Relaxed structures: Ge/In0.375Al0.25Ga0.375As0.25P0.75 on Ge(110)

Each layer is strained to the substrate's lattice, and an alloy is one quasirandom cell.

Bulk In0.375Al0.25Ga0.375As0.25P0.75, strained in its (110) plane (4 Al, 4 As, 6 Ga, 6 In and 12 P atoms), relaxed in r2SCAN+rVV10:
32
Lattice="7.9903 0 0 0 11.3 0 0 0 8.0144" pbc="T T T"
In 7.968 0.102 1.013
P 1.975 4.222 1.01
P 6.011 4.24 1.023
Ga 0.002 5.57 1.023
Al 3.989 5.559 1.016
P 5.893 9.991 1.012
Ga 4.032 0.081 1.06
As 2.105 9.904 1.109
P 4.008 1.54 2.894
Al 2 2.821 2.945
P 0.076 7.021 2.883
Ga 5.983 2.868 2.987
P 3.927 6.929 3.01
Al 2.013 8.362 2.987
In 5.984 8.454 2.99
P 7.972 1.554 3.088
As 1.884 9.874 4.905
In 4.008 0.074 4.953
Ga 7.961 0.125 4.992
As 2.102 4.137 4.998
P 5.897 4.162 4.988
Al 4.032 5.596 4.997
In 7.965 5.608 4.984
P 6.099 9.972 5.008
P 7.976 1.535 6.929
Ga 6.015 2.905 7.027
P 4.028 6.842 7.013
In 2.025 8.385 7.03
In 5.975 8.466 7.037
As 3.994 1.51 7.117
Ga 1.956 2.857 7.07
P 7.97 6.937 7.13

A superlattice of the two layers (8 Al, 8 As, 12 Ga, 64 Ge, 12 In and 24 P atoms), relaxed in r2SCAN:
128
Lattice="7.9903 0 0 0 11.3 0 0 0 32.0094" pbc="T T T"
Ge 6.014 4.256 0.945
Ge 4.003 5.657 0.949
Ge 7.987 0.123 0.988
Ge 1.978 4.267 0.962
Ge 2.003 10.014 1.042
Ge 4.001 0.096 1.115
Ge 7.985 5.684 1.051
Ge 5.992 10.012 1.068
Ge 3.994 7.177 2.925
Ge 0.006 1.556 2.983
Ge 1.999 2.969 3.028
Ge 5.995 2.957 3.014
Ge 0.002 7.189 2.995
Ge 1.996 8.607 3.026
Ge 5.995 8.599 3.04
Ge 3.993 1.563 3.053
Ge 0.002 0.108 4.973
Ge 3.995 0.114 5.022
Ge 1.998 4.374 5.021
Ge 5.994 4.372 5.008
Ge 0.001 5.782 5.002
Ge 3.996 5.784 4.962
Ge 2.002 9.994 5.035
Ge 5.99 9.996 5.039
Ge 0.001 1.535 6.971
Ge 3.995 1.537 7.008
Ge 1.998 2.952 7.013
Ge 5.993 2.952 7.008
Ge 3.997 7.179 6.987
Ge 7.989 7.183 7.009
Ge 1.999 8.59 7.031
Ge 5.993 8.594 7.034
Ge 0.001 0.127 8.975
Ge 3.994 0.126 9.002
Ge 1.997 4.352 9.024
Ge 5.994 4.351 9.024
Ge 0 5.767 9.005
Ge 3.996 5.768 8.996
Ge 1.997 10.013 9.017
Ge 5.994 10.017 9.018
Ge 0.002 1.518 10.983
Ge 3.993 1.527 11
Ge 1.995 2.94 11.03
Ge 5.995 2.932 11.03
Ge -0.001 7.186 10.997
Ge 3.996 7.197 10.99
Ge 1.994 8.606 11.018
Ge 5.997 8.606 11.013
Ge 3.996 0.129 13
Ge 7.988 0.13 12.995
Ge 2.006 4.387 13.014
Ge 5.985 4.372 13.02
Ge 4.002 5.789 12.986
Ge 7.983 5.783 12.995
Ge 1.999 10.005 13.032
Ge 5.99 10.004 13.023
Ge 3.993 1.488 15.025
Ge 0.004 1.56 14.971
Ge 2.017 2.934 14.991
Ge 5.976 2.938 15.02
Ge 7.982 7.097 15.049
Ge 2.019 8.478 14.96
Ge 5.964 8.509 14.973
Ge 3.998 7.045 15.076
P 5.896 9.843 16.898
Ga 4.028 11.282 16.932
P 1.984 4.171 17.013
P 6.002 4.204 17.043
Ga 0.008 5.553 16.956
As 2.103 9.757 17.032
In 7.972 11.281 17.011
Al 3.981 5.534 17.071
P 4.012 1.399 18.824
Al 2.003 2.683 18.903
P 0.073 6.91 18.881
Al 2.011 8.236 18.947
In 5.982 8.343 18.924
Ga 5.979 2.746 18.961
P 7.967 1.429 19.085
P 3.926 6.834 19.073
As 1.879 9.777 20.84
P 6.096 9.863 20.944
In 4.007 11.266 20.909
Ga 7.953 0.019 20.985
As 2.103 4.004 20.956
P 5.895 4.035 20.962
Al 4.03 5.466 21.012
In 7.966 5.479 20.964
P 7.972 1.409 22.926
Ga 1.952 2.73 23.032
Ga 6.013 2.779 22.994
P 4.024 6.729 23.001
In 2.024 8.276 22.964
In 5.974 8.35 22.973
As 3.992 1.386 23.083
P 7.971 6.824 23.094
P 1.973 4.102 24.977
P 6.008 4.125 24.987
Al 3.986 5.438 25.002
Ga 0.002 5.454 24.998
P 5.893 9.863 24.974
Ga 4.034 11.256 25.04
In 7.968 11.273 25.022
As 2.107 9.776 25.071
P 4.009 1.421 26.871
Al 2 2.699 26.904
Ga 5.981 2.754 26.942
P 0.076 6.894 26.866
Al 2.013 8.23 26.945
P 3.924 6.799 26.992
In 5.981 8.323 26.951
P 7.97 1.443 27.088
As 1.881 9.758 28.84
P 5.904 4.033 28.939
In 4.004 11.245 28.928
As 2.103 3.994 28.961
Al 4.029 5.462 28.973
In 7.975 5.476 28.968
P 6.097 9.856 28.952
Ga 7.961 11.288 28.978
P 4.02 6.839 30.913
P 7.98 1.357 30.962
Ga 6.047 2.796 30.979
In 2.018 8.39 31.042
In 5.989 8.436 31.039
As 3.999 1.423 31.089
Ga 1.935 2.748 31.053
P 7.984 6.897 31.07
